Relaxed structures from a DFT study of these cases:
- tricarbonyl(trimethylenemethane)ruthenium adsorbed on a full inhibitor layer of iodoethane (bound by EtI → C2H5* + I*; 2.7 per nm²) on bare Cu(111)
- the reaction Ru(tmm)(CO)3 → Ru(tmm)(CO)2* + CO* (Ru(tmm)(CO)3 = tricarbonyl(trimethylenemethane)ruthenium) at a full inhibitor layer of iodoethane (bound by EtI → C2H5* + I*; 2.7 per nm²) on bare Cu(111)
- tricarbonyl(trimethylenemethane)ruthenium adsorbed on a full inhibitor layer of iodoethane (bound by EtI → C2H5* + I*; 2.7 per nm²), less one molecule per cell, on bare Cu(111)
- the reaction Ru(tmm)(CO)3 → Ru(tmm)(CO)2* + CO* (Ru(tmm)(CO)3 = tricarbonyl(trimethylenemethane)ruthenium) at a full inhibitor layer of iodoethane (bound by EtI → C2H5* + I*; 2.7 per nm²), less one molecule per cell, on bare Cu(111)

They can include metastable forms and reference structures, such as a clean host or a free molecule. Learned potentials proposed many of the starting structures, and made any amorphous part.

A slab (C15Cu108H26I4O3Ru), relaxed in r2SCAN+rVV10 with the first 54 atoms held:
157
Lattice="13.0813 0 0 -6.5407 11.3288 0 0 0 27.5" pbc="T T F"
Cu 2.907 0 6
Cu 7.267 0 6
Cu 11.628 0 6
Cu 0.727 1.259 6
Cu 5.087 1.259 6
Cu 9.448 1.259 6
Cu -1.454 2.518 6
Cu 2.907 2.518 6
Cu 7.267 2.518 6
Cu 0.727 3.776 6
Cu 5.087 3.776 6
Cu 9.448 3.776 6
Cu -1.454 5.035 6
Cu 2.907 5.035 6
Cu 7.267 5.035 6
Cu -3.634 6.294 6
Cu 0.727 6.294 6
Cu 5.087 6.294 6
Cu -1.454 7.553 6
Cu 2.907 7.553 6
Cu 7.267 7.553 6
Cu -3.634 8.811 6
Cu 0.727 8.811 6
Cu 5.087 8.811 6
Cu -5.814 10.07 6
Cu -1.453 10.07 6
Cu 2.907 10.07 6
Cu 1.454 0 8.055
Cu 5.814 0 8.055
Cu 10.174 0 8.055
Cu -0.727 1.259 8.055
Cu 3.634 1.259 8.055
Cu 7.994 1.259 8.055
Cu 1.454 2.518 8.055
Cu 5.814 2.518 8.055
Cu 10.174 2.518 8.055
Cu -0.727 3.776 8.055
Cu 3.634 3.776 8.055
Cu 7.994 3.776 8.055
Cu -2.907 5.035 8.055
Cu 1.454 5.035 8.055
Cu 5.814 5.035 8.055
Cu -0.727 6.294 8.055
Cu 3.634 6.294 8.055
Cu 7.994 6.294 8.055
Cu -2.907 7.553 8.055
Cu 1.454 7.553 8.055
Cu 5.814 7.553 8.055
Cu -5.087 8.811 8.055
Cu -0.727 8.811 8.055
Cu 3.634 8.811 8.055
Cu -2.907 10.07 8.055
Cu 1.454 10.07 8.055
Cu 5.814 10.07 8.055
Cu 2.181 1.25 10.083
Cu 6.524 1.251 10.079
Cu 10.889 1.252 10.075
Cu 0.014 2.513 10.137
Cu 4.361 2.519 10.108
Cu 8.714 2.48 10.117
Cu 2.156 3.785 10.121
Cu 6.51 3.765 10.126
Cu 10.887 3.767 10.114
Cu 4.353 5.037 10.097
Cu 8.722 5.027 10.093
Cu -2.166 6.284 10.096
Cu 2.178 6.278 10.118
Cu 6.537 6.274 10.077
Cu -0.028 7.537 10.138
Cu 4.348 7.537 10.11
Cu 8.719 7.542 10.081
Cu -2.163 8.809 10.108
Cu 2.174 8.819 10.122
Cu 6.547 8.816 10.087
Cu -4.342 10.045 10.111
Cu -0.006 10.047 10.1
Cu 4.348 10.033 10.101
Cu -2.215 11.325 10.129
Cu 2.164 11.311 10.093
Cu 6.532 11.319 10.08
Cu 0.011 5.018 10.152
Cu 7.264 0.001 12.073
Cu 0.73 1.234 12.126
Cu 5.035 1.296 12.127
Cu 2.891 2.5 12.076
Cu 7.23 2.511 12.116
Cu 11.616 2.476 12.101
Cu 9.426 3.735 12.136
Cu -1.458 5.018 12.121
Cu 7.279 5.014 12.113
Cu 5.115 6.293 12.12
Cu 9.463 6.258 12.101
Cu 7.3 7.523 12.069
Cu 2.93 7.569 12.124
Cu -3.597 8.8 12.124
Cu 0.684 8.809 12.141
Cu 5.104 8.807 12.132
Cu -5.796 10.044 12.113
Cu -1.475 10.094 12.138
Cu 5.091 11.306 12.065
Cu 9.459 1.204 12.168
Cu 5.04 3.814 12.249
Cu 2.94 5.019 12.169
Cu 0.712 6.289 12.154
Cu 2.93 10.108 12.216
Cu 2.829 -0.001 12.252
Cu 0.754 3.742 12.296
Cu -1.53 7.558 12.285
C -2.997 7.734 13.945
C -5.127 11.254 13.909
C 4.206 4.527 14.021
H -3.856 8.442 13.983
H -5.821 10.401 14.047
C 3.011 11.186 14.011
H 0.756 0.793 14.096
H -2.221 5.061 14.06
H 3.305 5.156 14.14
H 9.311 0.919 14.197
H 10.798 2.34 14.156
H -3.506 6.782 14.178
I 5.957 0.203 14.332
H 2.097 10.678 14.326
C 0.831 3.641 14.422
H 5.006 5.187 14.36
I 1.6 7.654 14.396
I 6.171 7.67 14.397
C -0.57 3.667 14.477
H 5.148 10.969 14.531
H 3.465 2.55 14.602
I 8.311 3.846 14.621
H 1.33 2.724 14.718
H 1.355 4.552 14.694
C -1.314 4.9 14.655
C -1.398 2.51 14.775
H -0.714 5.79 14.791
C 4.151 10.737 14.917
H -0.882 1.595 15.039
C 4.105 3.348 14.981
H -1.592 9.05 14.979
H 4.116 9.657 15.048
H -3.482 10.318 15.008
C -2.118 8.112 15.14
C -4.149 11.175 15.085
H 3.02 0.731 15.161
H 5.086 2.907 15.157
H -1.365 7.365 15.37
H 4.068 11.194 15.91
H 3.703 3.668 15.95
H -2.74 8.226 16.035
H -4.703 11.077 16.026
Ru 10.717 3.817 16.269
C 9.913 5.323 17.171
C 9.83 2.423 17.263
C -0.836 3.816 17.328
O 9.451 6.212 17.718
O 9.337 1.577 17.85
O 0.096 3.813 17.993

A slab (C13Cu108H21I3O3Ru), relaxed in r2SCAN+rVV10 with the first 54 atoms held:
149
Lattice="13.0813 0 0 -6.5407 11.3288 0 0 0 25" pbc="T T F"
Cu 2.907 0 6
Cu 7.267 0 6
Cu 11.628 0 6
Cu 0.727 1.259 6
Cu 5.087 1.259 6
Cu 9.448 1.259 6
Cu -1.454 2.518 6
Cu 2.907 2.518 6
Cu 7.267 2.518 6
Cu 0.727 3.776 6
Cu 5.087 3.776 6
Cu 9.448 3.776 6
Cu -1.454 5.035 6
Cu 2.907 5.035 6
Cu 7.267 5.035 6
Cu -3.634 6.294 6
Cu 0.727 6.294 6
Cu 5.087 6.294 6
Cu -1.454 7.553 6
Cu 2.907 7.553 6
Cu 7.267 7.553 6
Cu -3.634 8.811 6
Cu 0.727 8.811 6
Cu 5.087 8.811 6
Cu -5.814 10.07 6
Cu -1.453 10.07 6
Cu 2.907 10.07 6
Cu 1.454 0 8.056
Cu 5.814 0 8.056
Cu 10.174 0 8.056
Cu -0.727 1.259 8.056
Cu 3.634 1.259 8.056
Cu 7.994 1.259 8.056
Cu 1.454 2.518 8.056
Cu 5.814 2.518 8.056
Cu 10.174 2.518 8.056
Cu -0.727 3.776 8.056
Cu 3.634 3.776 8.056
Cu 7.994 3.776 8.056
Cu -2.907 5.035 8.056
Cu 1.454 5.035 8.056
Cu 5.814 5.035 8.056
Cu -0.727 6.294 8.056
Cu 3.634 6.294 8.056
Cu 7.994 6.294 8.056
Cu -2.907 7.553 8.056
Cu 1.454 7.553 8.056
Cu 5.814 7.553 8.056
Cu -5.087 8.811 8.056
Cu -0.727 8.811 8.056
Cu 3.634 8.811 8.056
Cu -2.907 10.07 8.056
Cu 1.454 10.07 8.056
Cu 5.814 10.07 8.056
Cu 6.53 1.237 10.067
Cu 2.194 1.264 10.133
Cu 10.924 1.252 10.115
Cu -0.025 2.514 10.083
Cu 4.361 2.494 10.104
Cu 8.726 2.51 10.08
Cu 2.167 3.765 10.083
Cu 6.507 3.777 10.118
Cu -0.028 5.043 10.13
Cu 4.352 5.03 10.104
Cu 8.712 5.007 10.109
Cu -2.182 6.268 10.09
Cu 2.177 6.265 10.11
Cu 6.544 6.283 10.079
Cu 0 7.545 10.095
Cu 4.347 7.534 10.101
Cu -4.365 7.561 10.113
Cu -2.194 8.819 10.129
Cu 2.183 8.811 10.118
Cu 6.55 8.799 10.104
Cu 0 10.046 10.108
Cu -4.369 10.076 10.074
Cu 4.35 10.057 10.072
Cu -2.192 11.319 10.108
Cu 2.17 11.307 10.094
Cu 6.51 11.298 10.132
Cu 10.9 3.757 10.161
Cu 7.311 0.005 12.108
Cu 5.087 1.237 12.126
Cu 0.699 1.267 12.064
Cu 9.438 1.287 12.054
Cu 7.255 2.506 12.059
Cu 0.701 3.771 12.081
Cu 7.258 4.998 12.142
Cu 0.716 6.26 12.147
Cu 5.081 6.284 12.114
Cu 9.421 6.289 12.073
Cu 2.944 7.528 12.127
Cu 7.27 7.535 12.139
Cu -1.488 7.552 12.091
Cu 0.728 8.797 12.143
Cu 5.106 8.8 12.072
Cu 2.904 2.534 12.205
Cu 5.064 3.73 12.165
Cu 9.431 3.747 12.2
Cu 2.891 4.982 12.16
Cu -3.666 8.863 12.193
Cu -5.8 10.048 12.152
Cu -1.438 10.041 12.154
Cu 2.953 10.07 12.164
Cu -3.656 11.316 12.153
Cu 5.032 11.27 12.229
Cu -1.436 2.499 12.28
Cu -1.496 5.037 12.251
C 3.642 3.722 13.913
C -4.405 10.164 13.891
C -1.804 5.731 14.048
C 3.835 10.738 14.004
C -0.779 2.123 14.1
H -5.48 10.252 14.136
H 2.78 10.43 14.143
H -4.023 11.173 14.142
H 4.712 3.822 14.174
H 3.229 4.714 14.176
H 10.366 0.456 14.32
I 6.012 0.042 14.388
I 6.509 6.321 14.41
I 1.593 7.499 14.373
H 8.266 3.851 14.522
O -1.806 6.801 14.543
O -0.106 1.308 14.623
H 8.8 2.093 14.578
H 1.975 2.513 14.688
H -4.135 8.153 14.721
H 4.677 8.842 14.67
H 3.552 1.734 14.809
C 9.005 3.125 14.845
Ru -1.811 3.791 14.763
H -2.689 9.154 14.791
C 3.035 2.692 14.872
C -3.775 9.172 14.872
C 4.694 9.899 14.944
H 5.735 10.224 14.952
C -0.205 4.265 15.619
H 3.126 3.047 15.906
H -4.026 9.455 15.902
H 9.388 5.52 15.962
H 4.325 9.969 15.976
C 9.693 3.374 16.068
H 10.607 1.403 16.153
O 0.697 4.522 16.277
C 10.025 4.732 16.345
C 10.706 2.443 16.439
H -2.481 4.967 17.232
H 11.299 2.636 17.325

A slab (C13Cu108H21I3O3Ru), relaxed in r2SCAN+rVV10 with the first 54 atoms held:
149
Lattice="13.0813 0 0 -6.5407 11.3288 0 0 0 25" pbc="T T F"
Cu 2.907 0 6
Cu 7.267 0 6
Cu 11.628 0 6
Cu 0.727 1.259 6
Cu 5.087 1.259 6
Cu 9.448 1.259 6
Cu -1.454 2.518 6
Cu 2.907 2.518 6
Cu 7.267 2.518 6
Cu 0.727 3.776 6
Cu 5.087 3.776 6
Cu 9.448 3.776 6
Cu -1.454 5.035 6
Cu 2.907 5.035 6
Cu 7.267 5.035 6
Cu -3.634 6.294 6
Cu 0.727 6.294 6
Cu 5.087 6.294 6
Cu -1.454 7.553 6
Cu 2.907 7.553 6
Cu 7.267 7.553 6
Cu -3.634 8.811 6
Cu 0.727 8.811 6
Cu 5.087 8.811 6
Cu -5.814 10.07 6
Cu -1.453 10.07 6
Cu 2.907 10.07 6
Cu 1.454 0 8.056
Cu 5.814 0 8.056
Cu 10.174 0 8.056
Cu -0.727 1.259 8.056
Cu 3.634 1.259 8.056
Cu 7.994 1.259 8.056
Cu 1.454 2.518 8.056
Cu 5.814 2.518 8.056
Cu 10.174 2.518 8.056
Cu -0.727 3.776 8.056
Cu 3.634 3.776 8.056
Cu 7.994 3.776 8.056
Cu -2.907 5.035 8.056
Cu 1.454 5.035 8.056
Cu 5.814 5.035 8.056
Cu -0.727 6.294 8.056
Cu 3.634 6.294 8.056
Cu 7.994 6.294 8.056
Cu -2.907 7.553 8.056
Cu 1.454 7.553 8.056
Cu 5.814 7.553 8.056
Cu -5.087 8.811 8.056
Cu -0.727 8.811 8.056
Cu 3.634 8.811 8.056
Cu -2.907 10.07 8.056
Cu 1.454 10.07 8.056
Cu 5.814 10.07 8.056
Cu 6.532 1.243 10.078
Cu 10.903 1.239 10.087
Cu 2.198 1.261 10.137
Cu -0.006 2.506 10.062
Cu 4.36 2.495 10.108
Cu 8.728 2.479 10.106
Cu 2.171 3.764 10.083
Cu 6.515 3.771 10.128
Cu 10.889 3.767 10.085
Cu -0.003 5.045 10.11
Cu 4.352 5.028 10.108
Cu 8.699 5.021 10.098
Cu -2.186 6.28 10.075
Cu 2.177 6.269 10.126
Cu 6.54 6.28 10.09
Cu 0.006 7.546 10.091
Cu 4.343 7.53 10.106
Cu 8.714 7.559 10.121
Cu -2.194 8.821 10.125
Cu 2.187 8.815 10.128
Cu 6.555 8.796 10.105
Cu 0.002 10.046 10.107
Cu -4.366 10.071 10.08
Cu 4.357 10.055 10.081
Cu -2.19 11.318 10.11
Cu 2.17 11.314 10.112
Cu 6.517 11.296 10.134
Cu 5.083 1.246 12.131
Cu 0.687 1.277 12.081
Cu -1.45 2.524 12.096
Cu 7.287 2.504 12.099
Cu 0.677 3.755 12.088
Cu 9.445 3.756 12.116
Cu -1.484 5.02 12.127
Cu -3.627 6.283 12.089
Cu 5.072 6.279 12.122
Cu -1.489 7.539 12.078
Cu 7.275 7.528 12.149
Cu 0.725 8.79 12.148
Cu 5.107 8.793 12.072
Cu 0.757 11.324 12.11
Cu 9.483 1.263 12.169
Cu 2.893 2.536 12.213
Cu 5.072 3.729 12.161
Cu 2.878 4.979 12.162
Cu 7.276 4.993 12.172
Cu 0.682 6.245 12.165
Cu 2.931 7.535 12.155
Cu -3.669 8.853 12.212
Cu -1.442 10.034 12.154
Cu 2.961 10.07 12.17
Cu 7.271 10.055 12.172
Cu -3.66 11.316 12.153
Cu 5.063 11.317 12.213
C 3.53 3.699 13.926
C -4.351 10.078 13.921
C 3.614 11.209 13.929
H -3.926 11.075 14.145
H 9.63 0.821 14.177
H 4.599 3.707 14.202
H 3.204 4.73 14.16
H -5.416 10.19 14.198
H 2.871 10.434 14.194
I 5.957 0.079 14.383
I 6.448 6.331 14.41
I 1.488 7.457 14.411
H 12.152 0.432 14.681
H 1.734 2.69 14.692
H -3.317 6.112 14.666
H -1.477 6.274 14.721
H -2.663 8.896 14.693
H 5.23 10.042 14.814
H 3.217 1.746 14.862
C 2.806 2.757 14.899
C -2.358 5.678 14.933
H -4.241 8.117 14.872
C -3.721 9.075 14.899
C 4.805 11.046 14.884
C -2.243 4.251 15.012
H 8.691 3.965 15.194
H -0.097 4.322 15.313
C 9.664 3.577 15.473
C -1.004 3.774 15.544
H 9.718 2.513 15.674
H -0.892 2.713 15.733
H 2.925 3.117 15.928
H -3.791 9.455 15.926
H 4.487 11.197 15.923
Ru -2.347 4.831 17.008
C 9.212 5.801 17.644
C -1.011 5.996 17.73
O 8.293 6.393 17.979
O -0.183 6.684 18.113
C 10.788 3.521 18.402
O 10.819 2.708 19.205

A slab (C6Cu108H15I3), relaxed in r2SCAN+rVV10 with the first 54 atoms held:
132
Lattice="13.0813 0 0 -6.5407 11.3288 0 0 0 22.5" pbc="T T F"
Cu 2.907 0 6
Cu 7.267 0 6
Cu 11.628 0 6
Cu 0.727 1.259 6
Cu 5.087 1.259 6
Cu 9.448 1.259 6
Cu -1.454 2.518 6
Cu 2.907 2.518 6
Cu 7.267 2.518 6
Cu 0.727 3.776 6
Cu 5.087 3.776 6
Cu 9.448 3.776 6
Cu -1.454 5.035 6
Cu 2.907 5.035 6
Cu 7.267 5.035 6
Cu -3.634 6.294 6
Cu 0.727 6.294 6
Cu 5.087 6.294 6
Cu -1.454 7.553 6
Cu 2.907 7.553 6
Cu 7.267 7.553 6
Cu -3.634 8.811 6
Cu 0.727 8.811 6
Cu 5.087 8.811 6
Cu -5.814 10.07 6
Cu -1.453 10.07 6
Cu 2.907 10.07 6
Cu 1.454 0 8.056
Cu 5.814 0 8.056
Cu 10.174 0 8.056
Cu -0.727 1.259 8.056
Cu 3.634 1.259 8.056
Cu 7.994 1.259 8.056
Cu 1.454 2.518 8.056
Cu 5.814 2.518 8.056
Cu 10.174 2.518 8.056
Cu -0.727 3.776 8.056
Cu 3.634 3.776 8.056
Cu 7.994 3.776 8.056
Cu -2.907 5.035 8.056
Cu 1.454 5.035 8.056
Cu 5.814 5.035 8.056
Cu -0.727 6.294 8.056
Cu 3.634 6.294 8.056
Cu 7.994 6.294 8.056
Cu -2.907 7.553 8.056
Cu 1.454 7.553 8.056
Cu 5.814 7.553 8.056
Cu -5.087 8.811 8.056
Cu -0.727 8.811 8.056
Cu 3.634 8.811 8.056
Cu -2.907 10.07 8.056
Cu 1.454 10.07 8.056
Cu 5.814 10.07 8.056
Cu 6.531 1.246 10.078
Cu 10.903 1.241 10.09
Cu 2.198 1.259 10.141
Cu -0.007 2.505 10.064
Cu 4.358 2.496 10.106
Cu 8.731 2.482 10.111
Cu 2.168 3.764 10.084
Cu 6.515 3.772 10.129
Cu 10.89 3.766 10.078
Cu -0.003 5.044 10.108
Cu 4.349 5.029 10.105
Cu 8.698 5.022 10.096
Cu -2.186 6.281 10.08
Cu 2.173 6.27 10.129
Cu 6.54 6.279 10.089
Cu 0.005 7.546 10.094
Cu 4.34 7.531 10.105
Cu 8.717 7.553 10.121
Cu -2.189 8.816 10.127
Cu 2.186 8.818 10.126
Cu 6.555 8.794 10.101
Cu 0.002 10.049 10.106
Cu -4.363 10.067 10.08
Cu 4.357 10.056 10.082
Cu -2.191 11.317 10.109
Cu 2.17 11.318 10.115
Cu 6.519 11.296 10.135
Cu 7.294 0.001 12.111
Cu 0.687 1.277 12.084
Cu 5.077 1.25 12.127
Cu -1.455 2.533 12.1
Cu 7.289 2.508 12.1
Cu 0.672 3.754 12.093
Cu 9.453 3.764 12.122
Cu -1.486 5.016 12.132
Cu -3.622 6.273 12.103
Cu 5.068 6.28 12.117
Cu -1.491 7.527 12.096
Cu 7.276 7.527 12.14
Cu 0.723 8.796 12.142
Cu 5.105 8.794 12.072
Cu -1.443 10.036 12.15
Cu 9.486 1.267 12.181
Cu 2.889 2.535 12.215
Cu 5.071 3.733 12.157
Cu 2.877 4.979 12.16
Cu 7.28 4.994 12.175
Cu 0.674 6.241 12.17
Cu 2.928 7.541 12.153
Cu -3.666 8.849 12.198
Cu 2.959 10.078 12.171
Cu 7.271 10.054 12.169
Cu -3.664 11.313 12.162
Cu 5.066 11.321 12.211
C 3.522 3.725 13.92
C -4.312 9.998 13.925
C 3.607 11.239 13.928
H 9.62 0.844 14.198
H 4.592 3.694 14.193
H 3.234 4.767 14.156
H -5.379 10.068 14.208
H 2.873 10.455 14.191
H -3.913 10.996 14.18
I 5.936 0.102 14.377
I 6.436 6.349 14.391
I 1.47 7.471 14.392
H 12.134 0.493 14.68
H 1.682 2.841 14.722
H -4.071 7.976 14.74
H -2.567 8.895 14.677
H 3.087 1.773 14.815
H 5.261 10.087 14.769
C 2.761 2.812 14.893
C -3.642 8.973 14.855
C 4.811 11.079 14.867
H 2.947 3.132 15.925
H -3.78 9.269 15.901
H 4.495 11.198 15.91

A slab (C13Cu108H21I3O3Ru), relaxed in r2SCAN+rVV10 with the first 54 atoms held:
149
Lattice="13.0813 0 0 -6.5407 11.3288 0 0 0 25" pbc="T T F"
Cu 2.907 0 6
Cu 7.267 0 6
Cu 11.628 0 6
Cu 0.727 1.259 6
Cu 5.087 1.259 6
Cu 9.448 1.259 6
Cu -1.454 2.518 6
Cu 2.907 2.518 6
Cu 7.267 2.518 6
Cu 0.727 3.776 6
Cu 5.087 3.776 6
Cu 9.448 3.776 6
Cu -1.454 5.035 6
Cu 2.907 5.035 6
Cu 7.267 5.035 6
Cu -3.634 6.294 6
Cu 0.727 6.294 6
Cu 5.087 6.294 6
Cu -1.454 7.553 6
Cu 2.907 7.553 6
Cu 7.267 7.553 6
Cu -3.634 8.811 6
Cu 0.727 8.811 6
Cu 5.087 8.811 6
Cu -5.814 10.07 6
Cu -1.453 10.07 6
Cu 2.907 10.07 6
Cu 1.454 0 8.056
Cu 5.814 0 8.056
Cu 10.174 0 8.056
Cu -0.727 1.259 8.056
Cu 3.634 1.259 8.056
Cu 7.994 1.259 8.056
Cu 1.454 2.518 8.056
Cu 5.814 2.518 8.056
Cu 10.174 2.518 8.056
Cu -0.727 3.776 8.056
Cu 3.634 3.776 8.056
Cu 7.994 3.776 8.056
Cu -2.907 5.035 8.056
Cu 1.454 5.035 8.056
Cu 5.814 5.035 8.056
Cu -0.727 6.294 8.056
Cu 3.634 6.294 8.056
Cu 7.994 6.294 8.056
Cu -2.907 7.553 8.056
Cu 1.454 7.553 8.056
Cu 5.814 7.553 8.056
Cu -5.087 8.811 8.056
Cu -0.727 8.811 8.056
Cu 3.634 8.811 8.056
Cu -2.907 10.07 8.056
Cu 1.454 10.07 8.056
Cu 5.814 10.07 8.056
Cu 6.528 1.238 10.069
Cu 10.92 1.25 10.111
Cu 2.201 1.261 10.125
Cu -0.024 2.511 10.077
Cu 4.359 2.492 10.107
Cu 8.733 2.514 10.092
Cu 2.159 3.763 10.085
Cu 6.509 3.778 10.115
Cu 10.895 3.762 10.139
Cu 4.347 5.026 10.097
Cu 8.713 5.006 10.12
Cu -0.02 5.053 10.123
Cu -2.175 6.282 10.109
Cu 2.174 6.265 10.104
Cu 6.548 6.281 10.072
Cu -4.349 7.542 10.136
Cu -0.016 7.546 10.127
Cu 4.355 7.532 10.081
Cu -2.186 8.807 10.145
Cu 2.182 8.817 10.102
Cu 6.562 8.797 10.102
Cu -0.001 10.046 10.112
Cu -4.361 10.068 10.076
Cu 4.355 10.053 10.072
Cu -2.194 11.313 10.113
Cu 2.172 11.317 10.106
Cu 6.51 11.298 10.123
Cu 0.71 1.266 12.042
Cu 7.257 2.512 12.05
Cu 7.307 0.015 12.115
Cu 5.081 1.243 12.132
Cu 9.444 1.292 12.088
Cu 0.692 3.769 12.086
Cu 7.255 5.002 12.14
Cu 5.075 6.272 12.089
Cu 9.432 6.258 12.129
Cu 2.959 7.531 12.079
Cu 7.275 7.526 12.141
Cu 0.754 8.811 12.141
Cu 5.116 8.79 12.061
Cu 7.275 10.052 12.144
Cu 2.895 2.534 12.211
Cu 11.647 2.475 12.213
Cu 5.058 3.726 12.162
Cu 9.454 3.762 12.245
Cu -1.468 5.015 12.229
Cu 2.881 4.978 12.154
Cu 0.725 6.264 12.164
Cu -1.51 7.548 12.179
Cu -3.682 8.86 12.204
Cu -1.439 10.057 12.159
Cu 2.953 10.074 12.158
Cu -3.657 11.308 12.169
Cu 5.035 11.26 12.223
C 3.602 3.721 13.912
C -4.56 10.307 13.897
C -1.529 7.471 14.003
C 3.853 10.782 13.998
H -5.65 10.419 14.059
H 2.802 10.448 14.111
H 4.674 3.783 14.175
H 3.226 4.731 14.157
H -4.195 11.317 14.16
H 10.349 0.493 14.335
H 7.999 3.509 14.292
I 5.966 0.016 14.393
C -0.953 2.093 14.359
I 6.381 6.339 14.381
I 1.849 7.572 14.364
Ru -2.056 3.623 14.489
H 1.884 2.6 14.705
H -4.202 8.284 14.694
H 4.734 8.897 14.655
O -0.196 1.298 14.761
C 8.8 2.979 14.802
H 3.43 1.76 14.862
H 8.654 1.908 14.894
C 2.949 2.74 14.894
C -4.025 9.333 14.945
C 4.702 9.947 14.952
H 5.727 10.308 15.017
C -0.523 4.511 15.086
H 9.066 5.648 15.061
O -1.528 7.465 15.145
H -2.957 9.475 15.092
O 0.369 4.956 15.66
C 9.737 5.053 15.666
H 3.048 3.119 15.918
C 9.461 3.669 15.868
H -4.518 9.515 15.908
H 4.284 9.98 15.965
H -2.776 5.585 16.418
C 10.495 2.948 16.531
H 10.421 1.869 16.61
H 11.079 3.444 17.297

A slab (C13Cu108H21I3O3Ru), relaxed in r2SCAN+rVV10 with the first 54 atoms held:
149
Lattice="13.0813 0 0 -6.5407 11.3288 0 0 0 25" pbc="T T F"
Cu 2.907 0 6
Cu 7.267 0 6
Cu 11.628 0 6
Cu 0.727 1.259 6
Cu 5.087 1.259 6
Cu 9.448 1.259 6
Cu -1.454 2.518 6
Cu 2.907 2.518 6
Cu 7.267 2.518 6
Cu 0.727 3.776 6
Cu 5.087 3.776 6
Cu 9.448 3.776 6
Cu -1.454 5.035 6
Cu 2.907 5.035 6
Cu 7.267 5.035 6
Cu -3.634 6.294 6
Cu 0.727 6.294 6
Cu 5.087 6.294 6
Cu -1.454 7.553 6
Cu 2.907 7.553 6
Cu 7.267 7.553 6
Cu -3.634 8.811 6
Cu 0.727 8.811 6
Cu 5.087 8.811 6
Cu -5.814 10.07 6
Cu -1.453 10.07 6
Cu 2.907 10.07 6
Cu 1.454 0 8.056
Cu 5.814 0 8.056
Cu 10.174 0 8.056
Cu -0.727 1.259 8.056
Cu 3.634 1.259 8.056
Cu 7.994 1.259 8.056
Cu 1.454 2.518 8.056
Cu 5.814 2.518 8.056
Cu 10.174 2.518 8.056
Cu -0.727 3.776 8.056
Cu 3.634 3.776 8.056
Cu 7.994 3.776 8.056
Cu -2.907 5.035 8.056
Cu 1.454 5.035 8.056
Cu 5.814 5.035 8.056
Cu -0.727 6.294 8.056
Cu 3.634 6.294 8.056
Cu 7.994 6.294 8.056
Cu -2.907 7.553 8.056
Cu 1.454 7.553 8.056
Cu 5.814 7.553 8.056
Cu -5.087 8.811 8.056
Cu -0.727 8.811 8.056
Cu 3.634 8.811 8.056
Cu -2.907 10.07 8.056
Cu 1.454 10.07 8.056
Cu 5.814 10.07 8.056
Cu 6.525 1.239 10.077
Cu 10.917 1.245 10.116
Cu 2.177 1.264 10.084
Cu -0.022 2.513 10.107
Cu 4.347 2.508 10.146
Cu 8.727 2.511 10.083
Cu 2.16 3.77 10.079
Cu 6.522 3.774 10.086
Cu 10.898 3.759 10.127
Cu 4.341 5.026 10.099
Cu 8.703 5.009 10.111
Cu -2.17 6.273 10.118
Cu 2.168 6.274 10.099
Cu 6.54 6.275 10.083
Cu -4.333 7.532 10.116
Cu -0.02 7.547 10.12
Cu 4.352 7.532 10.1
Cu 2.178 8.817 10.106
Cu 6.551 8.799 10.093
Cu -0.002 10.047 10.116
Cu -4.362 10.053 10.078
Cu 4.348 10.054 10.071
Cu -2.178 11.315 10.08
Cu 2.173 11.322 10.124
Cu 6.515 11.276 10.142
Cu -0.019 5.03 10.162
Cu -2.202 8.808 10.152
Cu 2.901 0.02 12.045
Cu 7.267 2.512 12.045
Cu 7.294 0.021 12.133
Cu 0.701 1.199 12.06
Cu 5.06 1.276 12.148
Cu 9.447 1.309 12.118
Cu 5.094 3.754 12.142
Cu 2.892 4.982 12.136
Cu 9.43 6.241 12.135
Cu 5.085 6.301 12.127
Cu 2.946 7.529 12.097
Cu 7.267 7.518 12.09
Cu 0.741 8.826 12.138
Cu 5.116 8.79 12.077
Cu -1.463 10.072 12.143
Cu 2.849 2.525 12.201
Cu 11.645 2.48 12.213
Cu 0.742 3.737 12.155
Cu 9.441 3.773 12.173
Cu 7.274 5.022 12.154
Cu 0.702 6.282 12.153
Cu -1.513 7.54 12.167
Cu -3.712 8.832 12.249
Cu -5.778 10.029 12.21
Cu 2.951 10.081 12.163
Cu 5.049 11.249 12.216
Cu -1.466 4.992 12.258
C 2.165 3.611 13.919
C -1.796 7.741 13.962
C -4.65 9.53 14.04
C 3.932 10.638 13.99
H 2.867 10.373 14.143
H 1.098 3.739 14.161
H 2.608 4.576 14.209
H -5.326 10.387 14.219
H 10.517 0.343 14.338
I 1.718 7.571 14.35
I 5.861 0.003 14.38
C -1.042 2.151 14.432
H 7.857 2.826 14.369
I 5.631 5.069 14.398
H -3.681 9.916 14.379
Ru 10.773 3.553 14.475
H 4.795 8.704 14.549
H 2.334 1.536 14.641
H 6.98 8.018 14.647
O -0.253 1.389 14.829
H 3.816 2.481 14.802
H 8.646 7.492 14.796
C 2.728 2.533 14.856
C 8.731 2.525 14.938
H 8.441 5.2 14.894
C 7.986 8.352 14.906
C 4.784 9.746 14.886
H 5.813 10.098 14.932
C -1.014 4.779 15.036
H 8.805 1.464 15.148
O -1.976 7.872 15.084
C 9.233 4.832 15.53
O -0.319 5.444 15.671
H 2.457 2.77 15.892
C 9.245 3.451 15.894
H 4.393 9.74 15.912
H 7.978 8.626 15.969
H 9.688 5.552 16.2
C 10.412 3.027 16.595
H 10.55 1.972 16.798
H 10.894 3.712 17.282
